Relaxed structures from a DFT study of these cases:
- bis(ethylbenzene)molybdenum adsorbed on a full inhibitor layer of bis(dimethylamino)dimethylsilane (bound by SiMe2(NMe2)2 → SiC4H12N* + C2H6N*; 1.1 per nm²) on bare TiN(100)
- the reaction Mo(PhEt)2 → C16H19Mo* + H* (by C-H scission, on the surface's metal atoms; Mo(PhEt)2 = bis(ethylbenzene)molybdenum) at a full inhibitor layer of bis(dimethylamino)dimethylsilane (bound by SiMe2(NMe2)2 → SiC4H12N* + C2H6N*; 1.1 per nm²) on bare TiN(100)
- the reaction [C2H6N]* + Mo(PhEt)2 → [C2H6N]Mo(PhEt)* + PhEt (Mo(PhEt)2 = bis(ethylbenzene)molybdenum) at a full inhibitor layer of bis(dimethylamino)dimethylsilane (bound by SiMe2(NMe2)2 → SiC4H12N* + C2H6N*; 1.1 per nm²) on bare TiN(100)
- the reaction Mo(PhEt)2 → Mo(PhEt)* + PhEt* (Mo(PhEt)2 = bis(ethylbenzene)molybdenum) at a full inhibitor layer of bis(dimethylamino)dimethylsilane (bound by SiMe2(NMe2)2 → SiC4H12N* + C2H6N*; 1.1 per nm²) on bare TiN(100)
- bis(ethylbenzene)molybdenum adsorbed on a full inhibitor layer of bis(dimethylamino)dimethylsilane (bound by SiMe2(NMe2)2 → SiC4H12N* + C2H6N*; 1.1 per nm²), less one molecule per cell, on bare TiN(100)
- the reaction Mo(PhEt)2 → Mo(PhEt)* + PhEt* (Mo(PhEt)2 = bis(ethylbenzene)molybdenum) at a full inhibitor layer of bis(dimethylamino)dimethylsilane (bound by SiMe2(NMe2)2 → SiC4H12N* + C2H6N*; 1.1 per nm²), less one molecule per cell, on bare TiN(100)
- the reaction Mo(PhEt)2 → C16H19Mo* + H* (by C-H scission, on the surface's metal atoms; Mo(PhEt)2 = bis(ethylbenzene)molybdenum) at a full inhibitor layer of bis(dimethylamino)dimethylsilane (bound by SiMe2(NMe2)2 → SiC4H12N* + C2H6N*; 1.1 per nm²), less one molecule per cell, on bare TiN(100)
- the reaction [C2H6N]* + Mo(PhEt)2 → [C2H6N]Mo(PhEt)* + PhEt (Mo(PhEt)2 = bis(ethylbenzene)molybdenum) at a full inhibitor layer of bis(dimethylamino)dimethylsilane (bound by SiMe2(NMe2)2 → SiC4H12N* + C2H6N*; 1.1 per nm²), less one molecule per cell, on bare TiN(100)

They can include metastable forms and reference structures, such as a clean host or a free molecule. Learned potentials proposed many of the starting structures, and made any amorphous part.

A slab (C28H56MoN84Si2Ti80), relaxed in r2SCAN+rVV10 with the first 80 atoms held:
251
Lattice="13.3585 0 0 0 13.3585 0 0 0 32.5" pbc="T T F"
N 0 0 6
N 6.679 0 6
Ti 4.676 0.668 6
Ti 11.355 0.668 6
N 2.672 1.336 6
N 9.351 1.336 6
Ti 0.668 2.004 6
Ti 7.347 2.004 6
N 5.343 2.672 6
N 12.023 2.672 6
Ti 3.34 3.34 6
Ti 10.019 3.34 6
N 1.336 4.008 6
N 8.015 4.008 6
Ti 6.011 4.676 6
Ti 12.691 4.676 6
N 4.008 5.343 6
N 10.687 5.343 6
Ti 2.004 6.011 6
Ti 8.683 6.011 6
N 0 6.679 6
N 6.679 6.679 6
Ti 4.676 7.347 6
Ti 11.355 7.347 6
N 2.672 8.015 6
N 9.351 8.015 6
Ti 0.668 8.683 6
Ti 7.347 8.683 6
N 5.343 9.351 6
N 12.023 9.351 6
Ti 3.34 10.019 6
Ti 10.019 10.019 6
N 1.336 10.687 6
N 8.015 10.687 6
Ti 6.011 11.355 6
Ti 12.691 11.355 6
N 4.008 12.023 6
N 10.687 12.023 6
Ti 2.004 12.691 6
Ti 8.683 12.691 6
Ti 0 0 8.112
Ti 6.679 0 8.112
N 4.676 0.668 8.112
N 11.355 0.668 8.112
Ti 2.672 1.336 8.112
Ti 9.351 1.336 8.112
N 0.668 2.004 8.112
N 7.347 2.004 8.112
Ti 5.343 2.672 8.112
Ti 12.023 2.672 8.112
N 3.34 3.34 8.112
N 10.019 3.34 8.112
Ti 1.336 4.008 8.112
Ti 8.015 4.008 8.112
N 6.011 4.676 8.112
N 12.691 4.676 8.112
Ti 4.008 5.343 8.112
Ti 10.687 5.343 8.112
N 2.004 6.011 8.112
N 8.683 6.011 8.112
Ti 0 6.679 8.112
Ti 6.679 6.679 8.112
N 4.676 7.347 8.112
N 11.355 7.347 8.112
Ti 2.672 8.015 8.112
Ti 9.351 8.015 8.112
N 0.668 8.683 8.112
N 7.347 8.683 8.112
Ti 5.343 9.351 8.112
Ti 12.023 9.351 8.112
N 3.34 10.019 8.112
N 10.019 10.019 8.112
Ti 1.336 10.687 8.112
Ti 8.015 10.687 8.112
N 6.011 11.355 8.112
N 12.691 11.355 8.112
Ti 4.008 12.023 8.112
Ti 10.687 12.023 8.112
N 2.004 12.691 8.112
N 8.683 12.691 8.112
Ti 4.691 0.664 10.24
Ti 11.396 0.658 10.21
N 2.68 1.339 10.246
N 9.363 1.337 10.232
Ti 0.667 1.979 10.221
Ti 7.328 1.995 10.226
N 5.34 2.67 10.231
N 12.029 2.671 10.237
Ti 3.356 3.356 10.242
Ti 10.028 3.353 10.222
N 8.004 4.009 10.229
Ti 5.97 4.678 10.236
Ti 12.671 4.692 10.241
N 4.004 5.348 10.25
N 10.685 5.344 10.23
Ti 2.03 6.004 10.226
Ti 8.708 6.016 10.223
N 0.006 6.675 10.241
N 6.677 6.677 10.236
Ti 4.666 7.341 10.214
Ti 11.348 7.332 10.214
N 2.668 8.019 10.234
N 9.337 8.019 10.226
Ti 0.653 8.676 10.223
Ti 7.305 8.697 10.218
N 12.024 9.356 10.236
Ti 3.383 10.009 10.229
Ti 10.028 10.006 10.218
N 1.346 10.68 10.236
N 8.019 10.685 10.226
Ti 6.009 11.353 10.222
Ti 12.704 11.382 10.206
N 4.003 12.024 10.238
N 10.686 12.024 10.235
Ti 1.977 12.699 10.216
Ti 8.668 12.698 10.217
N 6.68 13.354 10.223
N 0.005 0.001 10.256
N 1.333 4.004 10.258
N 5.341 9.35 10.253
Ti 2.579 1.36 12.232
Ti 9.371 1.362 12.212
Ti 12.049 2.657 12.225
Ti 5.365 2.777 12.241
Ti 8.014 4.006 12.204
Ti 0.08 6.655 12.231
Ti 6.662 6.654 12.217
Ti 2.677 8.043 12.223
Ti 9.267 8.064 12.21
Ti 12.048 9.431 12.217
Ti 1.327 10.682 12.219
Ti 8.02 10.683 12.209
Ti 3.981 11.928 12.217
Ti 10.669 12.03 12.219
Ti 1.345 4.014 12.251
Ti 10.621 5.23 12.297
N 8.669 6.023 12.348
N 4.67 7.35 12.292
N 6.014 11.361 12.323
Ti 6.822 13.328 12.275
N 11.354 0.666 12.355
N 0.667 2.011 12.382
N 7.352 2.006 12.358
N 3.334 3.332 12.394
N 10.015 3.317 12.398
N 6.016 4.69 12.402
N 12.689 4.681 12.394
Ti 3.966 5.378 12.444
N 1.989 6.028 12.375
N 0.658 8.684 12.398
N 7.348 8.682 12.373
N 3.337 10.016 12.392
N 10.023 10.02 12.375
N 12.684 11.338 12.352
N 2.021 12.684 12.351
N 8.719 12.686 12.379
Ti 5.37 9.327 12.548
Ti 0.002 13.324 12.515
N 4.682 0.648 12.634
N 11.342 7.364 12.691
Si 5.035 0.633 14.328
Si 11.161 7.115 14.384
H 5.854 2.986 14.459
N 5.393 9.215 14.546
N 0.026 13.209 14.531
N 10.501 5.466 14.648
N 6.688 13.348 14.604
C 3.915 5.801 14.71
H 2.106 7.02 14.69
H 7.139 8.071 14.681
H 9.065 8.557 14.707
H 6.174 11.292 14.736
H 1.203 11.48 14.692
H 7.668 1.861 14.784
H 8.484 6.088 14.811
H 12.283 1.591 14.877
H 12.361 4.511 14.853
H 3.472 9.971 14.915
H 3.699 11.973 14.924
H 8.691 0.438 15.023
C 5.123 2.359 14.99
H 4.165 2.875 14.958
H 8.752 4.347 14.99
H 7.881 11.666 14.994
H 2.759 0.069 15.088
H 10.949 3.471 15.1
H 0.144 6.443 15.064
C 7.698 0.863 15.213
H 1.929 4.584 15.164
C 9.16 5.342 15.222
H 13.218 8.185 15.201
C 10.019 8.355 15.203
H 12.879 11.258 15.224
C 0.363 11.981 15.195
C 6.854 12.012 15.184
C 12.453 0.605 15.322
C 11.362 4.47 15.282
H 5.691 4.723 15.275
C 2.911 6.651 15.322
C 12.759 7.202 15.33
C 6.441 8.605 15.324
H 10.534 9.319 15.262
C 3.757 13.01 15.26
H 11.456 0.12 15.4
C 4.38 9.681 15.451
C 4.878 5.342 15.625
H 2.195 1.841 15.879
H 0.179 3.223 15.93
H 7.027 9.344 15.906
H 5.48 2.363 16.024
H 6.035 7.888 16.055
H 4.713 10.536 16.067
H 9.778 8.029 16.221
H 4.119 8.897 16.164
H 0.681 12.15 16.24
H 7.567 0.928 16.303
H 9.187 5.442 16.317
H 1.764 8.856 16.332
H 6.715 12.034 16.275
H 3.951 12.981 16.337
H 12.814 0.758 16.354
H 11.418 4.616 16.371
H 12.542 7.064 16.395
C 2.078 2.559 16.678
C 0.903 3.351 16.72
Mo 2.739 4.774 16.67
C 2.919 7.113 16.665
C 4.85 5.648 17.009
C 1.955 8.168 17.16
H 0.993 7.702 17.383
C 3.894 6.554 17.522
H 3.97 2.13 17.658
C 3.078 2.741 17.655
C 0.732 4.378 17.67
H 13.204 4.998 17.67
H 5.587 5.214 17.676
H 3.406 9.407 18.207
C 2.424 8.962 18.374
H 3.912 6.821 18.57
H 1.72 9.77 18.581
C 2.846 3.682 18.691
C 1.721 4.553 18.68
H 2.481 8.344 19.273
H 3.631 3.866 19.418
H 0.975 6.41 19.404
C 1.493 5.53 19.794
H 2.455 5.872 20.188
H 13.057 4.574 20.557
C 0.673 4.902 20.923
H 1.184 4.03 21.333
H 0.511 5.616 21.732

A slab (C20H46MoN84Si2Ti80), relaxed in r2SCAN+rVV10 with the first 80 atoms held:
233
Lattice="13.3585 0 0 0 13.3585 0 0 0 32.5" pbc="T T F"
N 0 0 6
N 6.679 0 6
Ti 4.676 0.668 6
Ti 11.355 0.668 6
N 2.672 1.336 6
N 9.351 1.336 6
Ti 0.668 2.004 6
Ti 7.347 2.004 6
N 5.343 2.672 6
N 12.023 2.672 6
Ti 3.34 3.34 6
Ti 10.019 3.34 6
N 1.336 4.008 6
N 8.015 4.008 6
Ti 6.011 4.676 6
Ti 12.691 4.676 6
N 4.008 5.343 6
N 10.687 5.343 6
Ti 2.004 6.011 6
Ti 8.683 6.011 6
N 0 6.679 6
N 6.679 6.679 6
Ti 4.676 7.347 6
Ti 11.355 7.347 6
N 2.672 8.015 6
N 9.351 8.015 6
Ti 0.668 8.683 6
Ti 7.347 8.683 6
N 5.343 9.351 6
N 12.023 9.351 6
Ti 3.34 10.019 6
Ti 10.019 10.019 6
N 1.336 10.687 6
N 8.015 10.687 6
Ti 6.011 11.355 6
Ti 12.691 11.355 6
N 4.008 12.023 6
N 10.687 12.023 6
Ti 2.004 12.691 6
Ti 8.683 12.691 6
Ti 0 0 8.112
Ti 6.679 0 8.112
N 4.676 0.668 8.112
N 11.355 0.668 8.112
Ti 2.672 1.336 8.112
Ti 9.351 1.336 8.112
N 0.668 2.004 8.112
N 7.347 2.004 8.112
Ti 5.343 2.672 8.112
Ti 12.023 2.672 8.112
N 3.34 3.34 8.112
N 10.019 3.34 8.112
Ti 1.336 4.008 8.112
Ti 8.015 4.008 8.112
N 6.011 4.676 8.112
N 12.691 4.676 8.112
Ti 4.008 5.343 8.112
Ti 10.687 5.343 8.112
N 2.004 6.011 8.112
N 8.683 6.011 8.112
Ti 0 6.679 8.112
Ti 6.679 6.679 8.112
N 4.676 7.347 8.112
N 11.355 7.347 8.112
Ti 2.672 8.015 8.112
Ti 9.351 8.015 8.112
N 0.668 8.683 8.112
N 7.347 8.683 8.112
Ti 5.343 9.351 8.112
Ti 12.023 9.351 8.112
N 3.34 10.019 8.112
N 10.019 10.019 8.112
Ti 1.336 10.687 8.112
Ti 8.015 10.687 8.112
N 6.011 11.355 8.112
N 12.691 11.355 8.112
Ti 4.008 12.023 8.112
Ti 10.687 12.023 8.112
N 2.004 12.691 8.112
N 8.683 12.691 8.112
Ti 4.693 0.663 10.139
Ti 11.356 7.341 10.117
Ti 11.385 0.673 10.209
N 9.358 1.343 10.229
Ti 7.329 1.987 10.225
Ti 3.335 3.317 10.229
Ti 10.027 3.359 10.221
N 8.014 4.01 10.235
Ti 6.003 4.668 10.224
Ti 12.684 4.688 10.236
N 4.002 5.347 10.242
Ti 1.994 6.017 10.222
Ti 8.702 6.029 10.221
N 6.679 6.676 10.236
N 13.351 6.681 10.242
Ti 4.684 7.375 10.201
N 2.668 8.021 10.235
N 9.349 8.017 10.239
Ti 0.648 8.675 10.23
Ti 7.318 8.692 10.228
N 12.022 9.353 10.235
Ti 3.378 10.017 10.225
Ti 10.025 9.997 10.221
N 1.345 10.687 10.235
N 8.018 10.685 10.232
Ti 6.007 11.352 10.227
Ti 12.695 11.372 10.202
N 10.681 12.024 10.225
Ti 1.995 12.715 10.23
Ti 8.664 12.7 10.219
N 6.674 13.353 10.235
N 2.683 1.332 10.286
Ti 0.671 1.976 10.292
N 5.339 2.664 10.251
N 12.031 2.678 10.264
N 1.332 3.998 10.261
N 10.69 5.358 10.259
N 5.346 9.355 10.258
N 4.009 12.031 10.253
N 0.005 13.355 10.252
Ti 9.355 1.365 12.21
Ti 8.026 4.017 12.217
Ti 3.985 5.351 12.223
Ti 6.673 6.657 12.224
Ti 2.671 8.035 12.226
Ti 9.299 8.041 12.237
Ti 12.029 9.406 12.227
Ti 1.328 10.679 12.213
Ti 8.021 10.677 12.218
Ti 3.992 11.949 12.249
Ti 10.662 12.023 12.21
N 11.327 0.665 12.306
Ti 2.683 1.332 12.337
N 0.67 1.995 12.342
Ti 11.986 2.689 12.302
Ti 5.375 2.758 12.259
Ti 1.334 4.029 12.291
Ti 10.656 5.3 12.293
Ti 0.053 6.679 12.252
N 4.667 7.326 12.323
N 12.673 11.321 12.319
N 6.018 11.36 12.34
Ti 6.806 13.327 12.31
N 7.349 2.012 12.369
N 3.359 3.347 12.38
N 10.02 3.354 12.414
N 6.006 4.681 12.396
N 12.676 4.707 12.356
N 1.994 6.032 12.382
N 8.679 6.018 12.361
N 0.66 8.694 12.384
N 7.359 8.673 12.384
N 3.341 10.032 12.358
N 10.019 10.021 12.365
N 2.03 12.666 12.355
N 8.709 12.694 12.358
Ti -0.001 0.003 12.465
Ti 5.354 9.337 12.523
N 4.684 0.677 12.919
N 11.325 7.384 12.971
Mo 0.55 1.825 14.425
H 1.136 4.905 14.38
N 5.182 9.149 14.522
N 13.146 13.12 14.547
Si 5.171 0.572 14.581
H 8.657 6.763 14.631
H 11.316 12.045 14.635
N 6.855 13.28 14.621
Si 11.389 7.454 14.704
H 3.092 9.32 14.675
H 1.599 12.066 14.733
H 8.893 0.359 14.839
H 11.177 0.467 14.767
H 7.84 1.79 14.788
H 6.272 11.239 14.827
H 8.028 11.545 14.827
H 5.718 3.041 14.869
H 12.11 4.186 14.871
H 0.344 8.266 14.948
H 7.228 8.899 14.934
H 0.134 11.059 14.862
C 0.924 4.014 14.966
H 3.721 7.675 14.986
C 11.785 12.968 15.041
H 2.996 3.463 15.075
C 3.925 8.762 15.115
H 9.627 9.24 15.067
H 11.24 9.928 15.109
H 4.084 11.738 15.12
C 0.581 12.037 15.118
C 7.926 0.77 15.156
C 12.945 3.612 15.249
H 0.352 6.514 15.167
H 6.252 7.444 15.211
C 7.049 11.925 15.159
C 6.253 8.555 15.284
C 2 3.201 15.398
N 10.502 6.121 15.442
C 13.144 7.426 15.37
C 10.654 9.048 15.389
C 5.309 2.218 15.47
C 9.054 6.287 15.527
H 8.559 5.311 15.613
C 4.12 12.743 15.56
H 3.103 13.136 15.611
H 4.348 2.545 15.854
H 11.756 12.845 16.132
C 12.73 2.564 16.207
H 3.906 8.947 16.2
H 0.622 12.092 16.214
H 7.92 0.782 16.254
H 5.974 2.107 16.331
H 7.071 11.938 16.257
C 1.771 2.164 16.36
H 8.762 6.89 16.401
H 6.169 8.789 16.358
H 11.718 2.302 16.493
H 13.134 7.548 16.457
H 10.66 8.988 16.484
H 4.5 12.623 16.58
H 12.056 5.465 16.724
C 10.978 5.605 16.722
H 2.61 1.626 16.777
C 0.469 1.914 16.829
H 10.518 4.632 16.927
H 12.841 0.177 17.604
H 10.711 6.276 17.555
H 1.963 13.009 17.777
C 0.204 0.927 17.939
C 1.425 0.234 18.527
H 13.05 1.478 18.737
H 2.125 0.955 18.953
H 1.125 12.91 19.323

A slab (C22H38MoN82SiTi80), relaxed in r2SCAN+rVV10 with the first 80 atoms held:
224
Lattice="13.3585 0 0 0 13.3585 0 0 0 27.5" pbc="T T F"
N 0 0 6
N 6.679 0 6
Ti 4.676 0.668 6
Ti 11.355 0.668 6
N 2.672 1.336 6
N 9.351 1.336 6
Ti 0.668 2.004 6
Ti 7.347 2.004 6
N 5.343 2.672 6
N 12.023 2.672 6
Ti 3.34 3.34 6
Ti 10.019 3.34 6
N 1.336 4.008 6
N 8.015 4.008 6
Ti 6.011 4.676 6
Ti 12.691 4.676 6
N 4.008 5.343 6
N 10.687 5.343 6
Ti 2.004 6.011 6
Ti 8.683 6.011 6
N 0 6.679 6
N 6.679 6.679 6
Ti 4.676 7.347 6
Ti 11.355 7.347 6
N 2.672 8.015 6
N 9.351 8.015 6
Ti 0.668 8.683 6
Ti 7.347 8.683 6
N 5.343 9.351 6
N 12.023 9.351 6
Ti 3.34 10.019 6
Ti 10.019 10.019 6
N 1.336 10.687 6
N 8.015 10.687 6
Ti 6.011 11.355 6
Ti 12.691 11.355 6
N 4.008 12.023 6
N 10.687 12.023 6
Ti 2.004 12.691 6
Ti 8.683 12.691 6
Ti 0 0 8.112
Ti 6.679 0 8.112
N 4.676 0.668 8.112
N 11.355 0.668 8.112
Ti 2.672 1.336 8.112
Ti 9.351 1.336 8.112
N 0.668 2.004 8.112
N 7.347 2.004 8.112
Ti 5.343 2.672 8.112
Ti 12.023 2.672 8.112
N 3.34 3.34 8.112
N 10.019 3.34 8.112
Ti 1.336 4.008 8.112
Ti 8.015 4.008 8.112
N 6.011 4.676 8.112
N 12.691 4.676 8.112
Ti 4.008 5.343 8.112
Ti 10.687 5.343 8.112
N 2.004 6.011 8.112
N 8.683 6.011 8.112
Ti 0 6.679 8.112
Ti 6.679 6.679 8.112
N 4.676 7.347 8.112
N 11.355 7.347 8.112
Ti 2.672 8.015 8.112
Ti 9.351 8.015 8.112
N 0.668 8.683 8.112
N 7.347 8.683 8.112
Ti 5.343 9.351 8.112
Ti 12.023 9.351 8.112
N 3.34 10.019 8.112
N 10.019 10.019 8.112
Ti 1.336 10.687 8.112
Ti 8.015 10.687 8.112
N 6.011 11.355 8.112
N 12.691 11.355 8.112
Ti 4.008 12.023 8.112
Ti 10.687 12.023 8.112
N 2.004 12.691 8.112
N 8.683 12.691 8.112
N -0.001 0.002 10.229
Ti 4.695 0.66 10.222
Ti 11.356 0.681 10.202
N 2.67 1.335 10.239
N 9.351 1.34 10.232
Ti 0.648 2.024 10.228
Ti 7.336 1.99 10.235
N 5.344 2.668 10.236
Ti 3.344 3.327 10.218
Ti 10.045 3.344 10.229
N 8.021 4.006 10.24
Ti 6.007 4.67 10.222
N 4.006 5.351 10.237
Ti 1.995 6.01 10.219
Ti 8.687 6.017 10.212
N 0.003 6.673 10.243
N 6.68 6.678 10.235
Ti 11.367 7.33 10.227
Ti 4.686 7.372 10.205
N 2.673 8.016 10.231
N 9.344 8.015 10.236
Ti 0.664 8.677 10.217
Ti 7.309 8.697 10.217
N 12.021 9.349 10.228
Ti 3.376 10.015 10.226
Ti 10.017 10.009 10.209
N 1.342 10.683 10.233
N 8.013 10.684 10.236
Ti 6.002 11.353 10.242
Ti 12.687 11.356 10.203
N 4.01 12.025 10.236
N 10.681 12.024 10.236
Ti 2.014 12.692 10.22
Ti 8.659 12.695 10.233
N 6.676 13.352 10.245
N 12.024 2.684 10.27
N 1.334 4.013 10.267
Ti 12.689 4.675 10.27
N 10.691 5.342 10.269
N 5.344 9.354 10.26
Ti 2.588 1.354 12.219
Ti 9.363 1.35 12.216
Ti 5.36 2.766 12.233
Ti 8.02 4.005 12.226
Ti 3.999 5.353 12.223
Ti 6.682 6.664 12.226
Ti 2.687 8.027 12.219
Ti 9.35 8.022 12.217
Ti 12.015 9.368 12.212
Ti 1.311 10.689 12.214
Ti 8.016 10.67 12.225
Ti 3.967 11.931 12.237
Ti 10.669 12.01 12.221
Ti 13.353 13.329 12.21
N 11.342 0.639 12.303
Ti 1.389 4.026 12.304
Ti 10.639 5.341 12.302
Ti 0.021 6.713 12.279
N 4.674 7.326 12.322
N 11.35 7.369 12.331
Ti 6.801 13.337 12.321
N 0.678 1.982 12.352
N 7.346 2.011 12.376
Ti 12.043 2.703 12.423
N 3.341 3.343 12.395
N 9.994 3.332 12.373
N 6.012 4.684 12.403
N 12.696 4.686 12.382
N 2.028 6.032 12.36
N 8.686 6.017 12.405
N 0.668 8.699 12.366
N 7.353 8.676 12.359
N 3.33 10.017 12.37
N 10.017 10.01 12.388
N 6.011 11.354 12.352
N 12.681 11.355 12.379
N 1.996 12.689 12.375
N 8.705 12.683 12.403
Ti 5.361 9.327 12.533
N 4.651 0.675 12.682
H 11.961 1.627 13.961
H 0.15 7.658 14.308
Si 4.87 0.523 14.394
Mo 12.737 4.543 14.546
N 5.28 9.12 14.526
N 6.57 0.02 14.656
H 0.901 2.17 14.691
H 11.082 7.148 14.67
H 3.184 9.022 14.664
H 3.853 11.564 14.729
C 12.086 2.376 14.783
H 7.362 1.975 14.874
H 5.167 2.989 14.915
C 13.207 6.779 14.878
H 7.348 9.129 14.915
H 6.136 11.304 14.863
H 4.026 7.509 15.104
C 4.081 8.617 15.148
H 7.844 11.758 15.059
H 2.722 12.869 15.128
H 8.504 0.65 15.155
H 3.53 2.437 15.223
C 11.832 6.553 15.175
C 3.772 12.57 15.165
C 7.47 0.98 15.303
C 4.582 2.142 15.295
H 9.978 2.23 15.304
H 1.904 6.143 15.275
H 6.554 7.59 15.279
C 6.423 8.694 15.298
C 6.809 12.06 15.265
C 0.067 2.379 15.353
C 0.859 5.975 15.498
H 9.372 5.607 15.558
C 10.986 2.16 15.707
C 11.42 5.58 16.119
H 4.022 8.891 16.213
H 4.059 12.449 16.215
H 7.29 1.026 16.386
H 4.836 2.034 16.355
H 6.324 8.973 16.36
H 6.691 12.104 16.357
C 0.45 5.086 16.514
C 9.967 5.429 16.462
C 0.227 2.008 16.724
H 9.778 4.398 16.773
C 12.439 4.902 16.824
C 11.171 1.856 17.02
H 1.187 4.48 17.022
H 1.233 1.902 17.121
H 9.707 7.432 17.26
H 9.582 12.939 17.296
C 12.514 1.739 17.522
H 9.105 2.029 17.513
H 12.168 4.148 17.548
C 9.534 6.397 17.564
H 8.471 6.285 17.788
C 10.015 1.604 17.947
C 9.804 0.113 18.223
H 10.098 6.221 18.481
H 12.664 1.435 18.553
H 10.701 13.023 18.653
H 10.181 2.126 18.896
H 8.978 13.309 18.92
